Relaxed surfaces of Sc3SiN2 (P63/mmc)

Miller indices refer to the conventional cell with roughly a = 3.2 Å, c = 18.7 Å. A slab's termination, or an adsorbate's site, needn't be the most stable one. Unless it was free, the lattice is the bulk crystal's, which may come from another functional.

A (10-10) slab (16 N, 24 Sc and 8 Si atoms), relaxed in r2SCAN with the first 24 atoms held:
48
Lattice="3.2051 0 0 0 18.6053 0 0 0 28.7787" pbc="T T F"
N 1.603 1.328 12.076
N 1.603 7.975 12.076
Sc 1.603 11.808 12.076
Sc 1.603 16.1 12.076
Sc 0 0 13.001
Si 0 4.651 13.001
Sc 0 9.303 13.001
Si 0 13.954 13.001
Sc 1.603 2.506 13.927
Sc 1.603 6.797 13.927
N 1.603 10.631 13.927
N 1.603 17.277 13.927
N 0 1.328 14.852
N 0 7.975 14.852
Sc 0 11.808 14.852
Sc 0 16.1 14.852
Sc 1.603 0 15.777
Si 1.603 4.651 15.777
Sc 1.603 9.303 15.777
Si 1.603 13.954 15.777
Sc 0 2.506 16.702
Sc 0 6.797 16.702
N 0 10.631 16.702
N 0 17.277 16.702
Si 0 4.651 8.02
Sc 1.603 2.399 8.462
Sc 1.603 6.903 8.462
N 0 1.279 9.334
N 0 8.024 9.334
Si 1.603 4.651 10.091
Sc 1.603 0.004 10.347
Sc 1.603 9.299 10.347
Sc 0 2.561 11.155
Sc 0 6.741 11.155
N 0 10.601 11.206
N 0 17.307 11.206
N 1.603 1.298 17.573
N 1.603 8.004 17.573
Sc 1.603 11.864 17.623
Sc 1.603 16.044 17.623
Sc 0 9.306 18.432
Sc 0 18.602 18.432
Si 0 13.954 18.688
N 1.603 10.582 19.445
N 1.603 17.326 19.445
Sc 0 11.702 20.317
Sc 0 16.206 20.317
Si 1.603 13.954 20.759

A (20-21) slab (32 N, 48 Sc and 16 Si atoms), relaxed in r2SCAN with the first 54 atoms held:
96
Lattice="3.2051 0 0 1.6026 37.314 0 0 0 29.734" pbc="T T F"
N 1.603 0.98 11.816
Sc 1.603 27.624 11.948
N 3.205 16.954 12.08
N 1.603 7.608 12.311
Si 1.603 32.263 12.294
Sc 3.205 20.777 12.365
Sc 1.603 11.432 12.596
Sc 1.603 36.901 12.64
Sc 3.205 25.057 12.684
Sc 1.603 15.711 12.915
Si 3.205 4.225 12.986
N 3.205 28.88 12.97
N 1.603 19.534 13.2
Sc 3.205 8.864 13.332
N 3.205 35.508 13.464
Sc 1.603 2.017 13.749
Si 3.205 13.502 13.678
N 1.603 26.162 13.695
Sc 3.205 18.141 14.024
Sc 1.603 29.985 13.98
Sc 1.603 6.296 14.068
Sc 1.603 34.265 14.299
N 1.603 10.12 14.354
Si 3.205 22.779 14.37
N 3.205 0.774 14.584
Sc 3.205 27.418 14.716
N 1.603 16.748 14.848
N 3.205 7.402 15.079
Sc 1.603 20.571 15.133
Si 3.205 32.056 15.062
Sc 3.205 11.225 15.364
Sc 3.205 36.695 15.408
Sc 1.603 24.85 15.452
Sc 3.205 15.504 15.683
N 1.603 28.673 15.738
Si 1.603 4.019 15.754
N 3.205 19.328 15.968
Sc 1.603 8.657 16.1
N 1.603 35.301 16.232
Si 1.603 13.296 16.446
Sc 3.205 1.81 16.517
N 3.205 25.956 16.463
Sc 3.205 29.779 16.748
Sc 3.205 6.09 16.836
Sc 1.603 17.934 16.792
N 3.205 9.913 17.122
Si 1.603 22.573 17.138
Sc 3.205 34.058 17.067
N 1.603 0.567 17.352
Sc 1.603 27.211 17.484
N 3.205 16.541 17.616
N 1.603 7.195 17.847
Si 1.603 31.85 17.83
Sc 3.205 20.364 17.901
Si 3.205 4.612 8.017
Sc 1.603 2.341 8.284
Sc 1.603 6.818 8.625
N 3.205 1.157 9.073
Si 3.205 23.121 9.399
N 3.205 7.87 9.581
Sc 1.603 20.863 9.675
Sc 1.603 25.308 9.984
Sc 3.205 37.132 9.98
Si 1.603 4.451 10.086
N 3.205 19.671 10.454
Sc 1.603 9.063 10.685
N 1.603 35.769 10.736
N 3.205 26.399 10.926
Sc 3.205 2.288 10.989
Sc 3.205 6.452 11.299
Sc 1.603 18.312 11.353
Si 1.603 22.983 11.509
Sc 3.205 34.513 11.502
N 3.205 10.295 11.638
Sc 1.603 11.065 18.134
Sc 1.603 36.499 18.089
Sc 3.205 24.671 18.279
Sc 1.603 15.245 18.444
N 3.205 28.461 18.512
N 1.603 19.096 18.681
Sc 3.205 8.447 18.762
N 3.205 35.082 18.985
N 1.603 25.813 19.225
Si 3.205 13.078 19.344
Sc 3.205 17.735 19.44
Sc 1.603 29.635 19.479
Sc 1.603 33.88 19.795
N 1.603 9.66 19.858
Sc 3.205 27.05 20.142
N 1.603 16.386 20.354
Si 3.205 31.696 20.586
Sc 3.205 10.713 20.809
Sc 3.205 15.203 21.141
N 1.603 28.327 21.282
Si 1.603 12.927 21.414
Sc 3.205 29.348 22.116

A (10-11) slab (16 N, 24 Sc and 8 Si atoms), relaxed in r2SCAN with the first 24 atoms held:
48
Lattice="3.2051 0 0 1.6026 18.8112 0 0 0 28.7677" pbc="T T F"
N 3.205 9.968 11.993
Sc 1.603 17.992 12.254
N 1.603 7.205 12.516
Si 3.205 3.781 12.941
N 3.205 16.542 12.974
Sc 1.603 10.996 13.082
Sc 1.603 1.523 13.539
Sc 3.205 8.382 13.627
Sc 1.603 15.241 13.715
Sc 1.603 5.767 14.172
N 3.205 0.221 14.281
Si 3.205 12.982 14.313
N 1.603 9.559 14.738
Sc 3.205 17.582 15
N 3.205 6.795 15.261
Si 1.603 3.372 15.686
N 1.603 16.132 15.719
Sc 3.205 10.587 15.827
Sc 3.205 1.113 16.285
Sc 1.603 7.972 16.372
Sc 3.205 14.831 16.46
Sc 3.205 5.357 16.918
N 3.205 18.623 17.026
Si 1.603 12.573 17.059
Si 3.205 4.527 8.011
Sc 1.603 2.24 8.113
N 3.205 0.995 8.809
Sc 1.603 6.694 8.779
Sc 3.205 18.406 9.618
N 3.205 7.664 9.804
Si 1.603 4.224 10.065
N 1.603 16.973 10.283
Sc 3.205 1.995 10.8
Sc 1.603 8.832 10.983
Sc 3.205 15.679 10.97
Sc 3.205 6.146 11.417
N 1.603 0.638 11.52
Si 1.603 13.369 11.775
N 3.205 9.134 17.489
Sc 1.603 17.189 17.658
N 1.603 6.433 17.979
Sc 1.603 10.227 18.536
N 3.205 15.708 18.452
Sc 3.205 7.582 18.992
Sc 1.603 14.453 19.169
Si 3.205 12.204 19.784
N 1.603 8.783 20.233
Sc 3.205 9.734 21.141

A (21-30) slab (40 N, 60 Sc and 20 Si atoms), relaxed in r2SCAN with the first 48 atoms held:
120
Lattice="8.48 0 0 0 18.6053 0 0 0 26.4404" pbc="T T F"
N 3.029 1.328 11.297
N 3.029 7.975 11.297
Sc 3.029 11.808 11.297
Sc 3.029 16.1 11.297
Sc 4.846 0 11.647
Si 4.846 4.651 11.647
Sc 4.846 9.303 11.647
Si 4.846 13.954 11.647
Sc 6.663 2.506 11.996
Sc 6.663 6.797 11.996
N 6.663 10.631 11.996
N 6.663 17.277 11.996
N 0 1.328 12.346
N 0 7.975 12.346
Sc 0 11.808 12.346
Sc 0 16.1 12.346
Sc 1.817 0 12.696
Si 1.817 4.651 12.696
Sc 1.817 9.303 12.696
Si 1.817 13.954 12.696
Sc 3.634 2.506 13.045
Sc 3.634 6.797 13.045
N 3.634 10.631 13.045
N 3.634 17.277 13.045
N 5.451 1.328 13.395
N 5.451 7.975 13.395
Sc 5.451 11.808 13.395
Sc 5.451 16.1 13.395
Sc 7.269 0 13.745
Si 7.269 4.651 13.745
Sc 7.269 9.303 13.745
Si 7.269 13.954 13.745
Sc 0.606 2.506 14.094
Sc 0.606 6.797 14.094
N 0.606 10.631 14.094
N 0.606 17.277 14.094
N 2.423 1.328 14.444
N 2.423 7.975 14.444
Sc 2.423 11.808 14.444
Sc 2.423 16.1 14.444
Sc 4.24 0 14.794
Si 4.24 4.651 14.794
Sc 4.24 9.303 14.794
Si 4.24 13.954 14.794
Sc 6.057 2.506 15.144
Sc 6.057 6.797 15.144
N 6.057 10.631 15.144
N 6.057 17.277 15.144
Sc 1.98 2.334 7.84
Sc 1.98 6.969 7.84
Si 0.458 4.651 8.066
N 3.613 1.168 8.287
N 3.613 8.135 8.287
Sc 5.345 9.434 8.653
Sc 5.345 18.474 8.653
Sc 7.407 2.53 8.872
Sc 7.407 6.773 8.872
N 7.121 10.67 8.976
N 7.121 17.238 8.976
Si 2.682 4.651 9.109
N 0.711 1.383 9.197
Si 5.705 4.651 9.224
N 0.711 7.92 9.197
Sc 0.335 11.808 9.211
Sc 0.335 16.1 9.211
Sc 2.462 0.052 9.676
Sc 2.462 9.25 9.676
Sc 4.29 2.477 9.825
Sc 4.29 6.826 9.825
N 4.238 10.58 9.96
N 4.238 17.328 9.96
N 6.094 1.275 10.131
N 6.094 8.027 10.131
Si 1.687 13.954 10.195
Sc 5.988 11.825 10.27
Sc 5.988 16.083 10.27
Si 7.708 13.954 10.399
Sc 7.873 -0.001 10.549
Si 7.904 4.651 10.501
Sc 7.873 9.304 10.549
Sc 1.248 2.589 10.937
Sc 1.248 6.714 10.937
N 1.18 10.623 10.853
N 1.18 17.285 10.853
Sc 7.838 11.892 15.503
Sc 7.838 16.016 15.503
N 7.906 1.32 15.587
N 7.906 7.983 15.587
Sc 1.213 0.001 15.892
Sc 1.213 9.301 15.892
Si 1.182 13.954 15.939
Si 1.377 4.651 16.041
Sc 3.098 2.522 16.17
Si 7.399 4.651 16.245
Sc 3.098 6.78 16.17
N 2.991 10.578 16.309
N 2.991 17.33 16.309
N 4.848 1.277 16.481
N 4.848 8.025 16.481
Sc 4.796 11.78 16.615
Sc 4.796 16.128 16.615
Sc 6.624 9.355 16.764
Sc 6.624 18.553 16.764
Sc 0.271 2.505 17.229
Sc 0.271 6.797 17.229
N 8.375 10.686 17.244
Si 3.38 13.954 17.217
N 8.375 17.222 17.244
Si 6.404 13.954 17.331
N 1.964 1.367 17.465
N 1.964 7.936 17.465
Sc 1.679 11.833 17.568
Sc 1.679 16.075 17.568
Sc 3.741 0.132 17.788
Sc 3.741 9.171 17.788
N 5.473 10.47 18.154
N 5.473 17.438 18.154
Si 0.147 13.954 18.374
Sc 7.106 11.636 18.6
Sc 7.106 16.272 18.6
